Relaxed structures: Cmcm La3TaO7(100) on I-4 Cu2ZnSnS4(001)

1 cell of La3TaO7(100) on 2 of Cu2ZnSnS4(001), with [010] along [110]; the film is strained by +1.4% and −1.5% in the plane and +0.2% along its normal. The learned potential PET-MAD placed the film on the substrate, for up to three pairs of terminations. DFT then relaxed up to 6 Å on each side of the interface, with the rest of the substrate held and the rest of the film rigid, and the same atoms of each slab alone.

The interface (20 Cu, 24 La, 56 O, 40 S, 10 Sn, 8 Ta and 10 Zn atoms), relaxed in r2SCAN+rVV10:
168
Lattice="5.3958 5.3958 0 -5.3958 5.3958 0 0 0 64" pbc="T T F"
Sn -2.011 4.812 7.665
Cu -0.123 2.827 8.584
S 1.45 4.235 8.783
S 3.944 6.588 8.784
S -4.053 4.078 8.884
S -1.204 6.821 8.866
Zn 2.673 2.724 9.955
Zn 2.616 7.963 10.04
Cu 0.039 0.102 10.055
Cu -0.026 5.345 10.117
S 4.023 4.155 11.4
S -1.45 4.073 11.47
S 1.371 6.588 11.49
S -3.949 6.685 11.455
Sn 0.007 2.693 12.797
Cu -2.689 5.389 12.839
Cu 2.738 5.356 12.833
Sn -0.009 8.102 12.78
S -3.968 4.091 14.231
S 1.427 4.091 14.231
S -1.427 6.701 14.231
S 3.968 6.701 14.231
Zn 0 0 15.531
Cu -2.698 2.698 15.531
Cu 2.698 2.698 15.531
Zn 0 5.396 15.531
S 1.305 1.427 16.831
S -1.305 3.968 16.831
S 1.305 6.823 16.831
S -1.305 9.364 16.831
Cu 0 2.698 18.223
Sn -2.698 5.396 18.223
Sn 2.698 5.396 18.223
Cu 0 8.094 18.223
S -1.27 1.393 19.615
S 1.27 4.003 19.615
S -1.27 6.789 19.615
S 1.27 9.399 19.615
Cu 0 0 20.915
Zn -2.698 2.698 20.915
Zn 2.698 2.698 20.915
Cu 0 5.396 20.915
S -1.393 4.125 22.215
S 4.003 4.125 22.215
S -4.003 6.666 22.215
S 1.393 6.666 22.215
Sn 0 2.698 23.607
Cu -2.698 5.396 23.607
Cu 2.698 5.396 23.607
Sn 0 8.094 23.607
S -3.968 4.091 25
S 1.427 4.091 25
S -1.427 6.701 25
S 3.968 6.701 25
Zn 0 0 26.3
Cu -2.698 2.698 26.3
Cu 2.698 2.698 26.3
Zn 0 5.396 26.3
S 1.305 1.427 27.599
S -1.305 3.968 27.599
S 1.305 6.823 27.599
S -1.305 9.364 27.599
Cu 0.005 2.711 28.974
Sn -2.709 5.384 29.003
Sn 2.697 5.392 29.012
Cu -0.004 8.096 28.996
S -1.246 1.407 30.356
S 1.263 3.982 30.38
S -1.243 6.766 30.385
S 1.213 9.447 30.396
Zn 2.668 8.092 31.596
Cu 0.056 5.464 31.726
Zn -2.673 8.054 31.689
Cu 5.32 5.446 31.795
S -1.324 4.017 32.993
S 3.957 4.063 33
S 1.403 6.793 33.02
S 1.302 1.393 33.088
Cu -2.432 5.599 34.008
Sn -1.321 1.642 34.633
La 1.416 4.217 34.597
La 0.835 9.159 34.8
O -0.084 2.81 35.77
O -3.067 5.229 35.843
O 4.688 5.435 35.861
O 2.539 7.674 35.919
O 0.419 5.716 36.146
O 2.805 3.26 36.211
O 0.229 8.539 37.075
La 1.272 1.436 37.268
La -1.468 4.164 37.269
Ta 3.962 4.226 37.425
Ta 1.316 6.868 37.407
O 2.497 5.405 37.858
O 5.05 5.455 38.63
O 2.541 7.944 38.653
O 0.121 3.023 38.78
O -2.814 5.483 38.768
O 0.215 6.349 38.881
O -1.934 8.543 38.917
La 1.543 4.456 39.946
La 1.054 9.354 39.889
La -1.115 1.793 40.414
La -1.647 6.654 40.413
O 2.808 5.711 41.495
O -0.171 8.127 41.494
O 2.113 2.711 41.565
O -2.569 3.433 41.564
O -0.189 5.016 41.567
O -4.868 5.738 41.563
Ta 1.318 1.527 42.957
O -0.403 2.503 42.957
Ta -1.381 4.224 42.958
La 4.017 4.222 42.958
O -2.358 5.941 42.958
La 1.318 6.918 42.958
O -2.568 3.43 44.35
O 2.112 2.712 44.35
O -0.191 5.015 44.351
O -4.868 5.739 44.353
O 2.809 5.712 44.421
O -0.169 8.127 44.419
La -1.114 1.793 45.501
La -1.647 6.655 45.502
La 1.583 4.49 46.013
La 1.051 9.352 46.011
O 0.11 3.013 47.093
O -2.869 5.429 47.093
O 4.811 5.409 47.163
O 0.129 6.131 47.163
O 2.509 7.713 47.166
O -2.17 8.436 47.162
La 1.319 1.524 48.556
La -1.38 4.22 48.556
Ta 4.016 4.225 48.556
O 2.295 5.2 48.556
Ta 1.317 6.922 48.557
O 0.34 8.639 48.557
O 4.81 5.41 49.949
O 0.13 6.128 49.949
O 2.507 7.713 49.949
O 0.111 3.014 50.02
O -2.867 5.43 50.018
O -2.17 8.437 49.952
La 1.584 4.491 51.099
La 1.051 9.353 51.101
La -1.178 1.726 51.582
La -1.585 6.719 51.587
O 2.102 2.723 52.672
O -2.568 3.452 52.663
O -0.179 5.015 52.687
O -4.853 5.729 52.678
O 2.785 5.687 52.799
O -0.147 8.151 52.799
Ta 1.316 1.536 54.007
O -0.402 2.508 54.022
Ta -1.385 4.228 54.005
O -2.358 5.948 54.032
La 4.018 4.22 54.374
La 1.311 6.913 54.371
O -2.482 3.391 55.447
O 2.151 2.624 55.454
O -0.312 5.031 55.482
O -4.891 5.852 55.476
O 3.022 5.926 55.752
O -0.391 7.903 55.754
La -0.952 1.975 56.356
La -1.832 6.479 56.366

The strained slab of Cmcm La3TaO7(100) alone (24 La, 56 O and 8 Ta atoms), relaxed in r2SCAN+rVV10:
88
Lattice="5.3958 5.3958 0 -5.3958 5.3958 0 0 0 34.56" pbc="T T F"
La 1.924 4.444 6.669
La 1.02 8.936 6.665
O 0.27 3.235 7.194
O -3.171 5.193 7.196
O 4.602 4.868 7.282
O 0.597 6.257 7.283
O 2.676 7.878 7.916
O -2.414 8.185 7.919
La 0.985 1.381 8.607
La -1.311 4.481 8.607
O 2.328 5.091 8.997
Ta 1.449 6.834 9.038
O 0.375 8.534 8.99
Ta -1.368 9.415 9.037
O 4.864 5.466 10.11
O 0 5.998 10.109
O 0.021 2.989 10.211
O -2.918 5.445 10.211
O 2.296 7.385 10.652
O -1.915 8.566 10.652
La 1.502 4.399 11.447
La 1.065 9.361 11.444
La -1.122 1.726 11.932
La -1.654 6.588 11.93
O 2.8 5.644 13.012
O -0.178 8.06 13.012
O 2.106 2.645 13.082
O -2.576 3.366 13.082
O -0.196 4.949 13.084
O -4.875 5.672 13.081
Ta 1.31 1.46 14.474
O -0.41 2.436 14.475
Ta -1.388 4.157 14.476
La 4.01 4.155 14.475
O -2.365 5.874 14.476
La 1.311 6.851 14.475
O 2.105 2.645 15.868
O -2.575 3.363 15.867
O -0.198 4.949 15.868
O 2.801 5.646 15.939
O -4.875 5.672 15.871
O -0.177 8.061 15.937
La -1.121 1.727 17.018
La -1.654 6.589 17.02
La 1.576 4.424 17.531
La 1.044 9.286 17.529
O 0.102 2.946 18.611
O -2.876 5.363 18.611
O 4.804 5.343 18.681
O 0.122 6.064 18.681
O 2.501 7.647 18.683
O -2.177 8.37 18.68
La 1.312 1.457 20.074
La -1.387 4.154 20.074
Ta 4.008 4.158 20.073
O 2.287 5.134 20.073
Ta 1.31 6.855 20.074
O 0.332 8.572 20.075
O 0.104 2.948 21.537
O 4.802 5.343 21.467
O -2.874 5.363 21.536
O 0.123 6.061 21.466
O 2.5 7.647 21.467
O -2.177 8.37 21.469
La 1.577 4.425 22.617
La 1.044 9.287 22.619
La -1.185 1.659 23.1
La -1.592 6.652 23.105
O 2.094 2.656 24.19
O -2.575 3.386 24.18
O -0.186 4.949 24.205
O -4.86 5.663 24.196
O 2.778 5.621 24.316
O -0.155 8.084 24.316
Ta 1.309 1.469 25.525
O -0.41 2.441 25.539
Ta -1.392 4.161 25.523
O -2.366 5.882 25.549
La 4.011 4.153 25.892
La 1.304 6.846 25.889
O 2.143 2.558 26.971
O -2.49 3.325 26.964
O -0.319 4.965 26.999
O -4.898 5.786 26.993
O 3.015 5.859 27.27
O -0.398 7.836 27.272
La -0.96 1.908 27.874
La -1.839 6.413 27.884

The interface (20 Cu, 24 La, 56 O, 40 S, 10 Sn, 8 Ta and 10 Zn atoms), relaxed in r2SCAN+rVV10:
168
Lattice="5.3958 5.3958 0 -5.3958 5.3958 0 0 0 64" pbc="T T F"
Cu 2.668 2.717 7.685
Zn 0.033 10.752 7.858
S -1.291 3.991 8.245
S 1.276 6.786 8.241
S 1.306 1.464 8.641
S -1.312 9.31 8.636
Sn -2.445 5.202 9.832
Sn 2.458 5.595 9.823
Cu -0.228 2.874 9.858
Cu 0.237 7.917 9.855
S -1.304 1.371 11.229
S 1.247 4.002 11.226
S -1.238 6.794 11.232
S 1.303 9.428 11.225
Zn -2.701 2.701 12.535
Zn 2.698 2.699 12.506
Cu 0.001 5.392 12.549
Cu 5.391 5.397 12.518
S -1.393 4.125 13.826
S 4.003 4.125 13.826
S -4.003 6.666 13.826
S 1.393 6.666 13.826
Sn 0 2.698 15.218
Cu -2.698 5.396 15.218
Cu 2.698 5.396 15.218
Sn 0 8.094 15.218
S -3.968 4.091 16.61
S 1.427 4.091 16.61
S -1.427 6.701 16.61
S 3.968 6.701 16.61
Zn 0 0 17.91
Cu -2.698 2.698 17.91
Cu 2.698 2.698 17.91
Zn 0 5.396 17.91
S 1.305 1.427 19.21
S -1.305 3.968 19.21
S 1.305 6.823 19.21
S -1.305 9.364 19.21
Cu 0 2.698 20.602
Sn -2.698 5.396 20.602
Sn 2.698 5.396 20.602
Cu 0 8.094 20.602
S -1.27 1.393 21.995
S 1.27 4.003 21.995
S -1.27 6.789 21.995
S 1.27 9.399 21.995
Cu 0 0 23.295
Zn -2.698 2.698 23.295
Zn 2.698 2.698 23.295
Cu 0 5.396 23.295
S -1.393 4.125 24.595
S 4.003 4.125 24.595
S -4.003 6.666 24.595
S 1.393 6.666 24.595
Sn 0 2.698 25.987
Cu -2.698 5.396 25.987
Cu 2.698 5.396 25.987
Sn 0 8.094 25.987
S -3.968 4.091 27.379
S 1.427 4.091 27.379
S -1.427 6.701 27.379
S 3.968 6.701 27.379
Zn 0.002 0.014 28.689
Zn -0.013 5.394 28.674
Cu -2.698 8.089 28.685
Cu 2.69 8.082 28.675
S 1.306 1.442 30.001
S -1.268 3.909 29.971
S 1.268 6.849 29.965
S -1.296 9.363 29.977
Sn 2.615 5.35 31.326
Sn -2.631 5.397 31.314
Cu 0.051 8.175 31.412
Cu 0.107 2.788 31.455
S -1.39 1.462 32.635
S -1.188 6.725 32.679
S 1.464 3.917 32.941
S -4.18 4.19 32.855
Cu -0.176 4.99 33.893
Zn 2.32 7.919 33.885
La 3.686 5.082 35.085
La -2.906 6.315 35.071
O 2.296 6.989 35.49
O -1.123 4.942 35.56
O -1.386 8.004 35.848
O -0.077 1.245 35.857
O -3.842 4.523 36.411
O 1.91 4.249 36.457
La -1.751 3.098 37.101
La 0.441 6.271 37.07
O 4.205 4.855 37.537
Ta -4.847 5.731 37.547
O -3.172 6.836 37.508
Ta 3.1 3.181 37.566
O -0.309 1.807 38.639
O -0.836 4.727 38.627
O 2.088 7.182 38.611
O -0.824 7.71 38.629
O 2.295 3.698 39.211
O -4.299 4.912 39.183
La 3.499 5.708 39.936
La -2.329 6.139 39.941
La 0.291 3.46 40.419
La 0.823 8.322 40.418
O 1.765 1.983 41.5
O -0.653 9.795 41.499
O -1.351 2.01 41.569
O -2.937 4.379 41.57
O 1.745 5.101 41.569
O -0.634 6.683 41.572
Ta -2.141 3.195 42.962
O -0.42 4.17 42.962
La -4.841 5.89 42.963
Ta 0.557 5.892 42.963
O 1.535 7.609 42.963
La -2.142 8.586 42.963
O -1.351 2.011 44.358
O 1.764 1.984 44.426
O -2.935 4.38 44.356
O 1.744 5.098 44.355
O -0.633 6.683 44.356
O -0.654 9.795 44.424
La 0.291 3.461 45.506
La 0.823 8.323 45.508
La 3.521 5.624 46.017
La -2.407 6.158 46.018
O -0.933 4.681 47.099
O 2.045 7.097 47.098
O -0.239 1.681 47.169
O 2.063 3.985 47.171
O -4.049 4.708 47.167
O -0.953 7.799 47.168
La -2.143 3.192 48.562
O 4.232 4.911 48.562
Ta -4.839 5.893 48.561
La 0.556 5.888 48.562
O -3.118 6.868 48.561
Ta -2.141 8.589 48.562
O -0.237 1.682 49.954
O 2.065 3.985 49.955
O -4.049 4.709 49.957
O -0.934 4.682 50.025
O 2.043 7.097 50.023
O -0.954 7.795 49.954
La 3.521 5.625 51.106
La -2.407 6.159 51.105
La 0.354 3.394 51.587
La 0.762 8.386 51.593
O -1.367 2.001 52.683
O -2.925 4.391 52.677
O 1.744 5.12 52.668
O -0.645 6.683 52.693
O 1.787 1.959 52.804
O -0.676 9.819 52.804
Ta -2.14 3.203 54.012
O -0.421 4.176 54.027
Ta 0.561 5.895 54.01
O 1.535 7.616 54.037
La -4.841 5.887 54.38
La -2.135 8.58 54.376
O -1.329 2.124 55.481
O -2.974 4.292 55.459
O 1.659 5.059 55.452
O -0.512 6.699 55.487
O 1.55 2.198 55.758
O -0.433 9.571 55.759
La 0.129 3.643 56.361
La 1.009 8.147 56.371
